Relaxed crystal structures

Ra3Sb2O (Cmcm), relaxed in r2SCAN+rVV10:
{"group": "Cmcm", "cell": {"a": 4.136, "b": 27.39, "c": 7.821}, "sites": [["Ra", "4c", 0, 0.2062, 0.25], ["Ra", "8f", 0, 0.4098, 0.006], ["Sb", "4c", 0, 0.0032, 0.25], ["Sb", "4c", 0, 0.8213, 0.25], ["O", "4c", 0, 0.6465, 0.25]]}
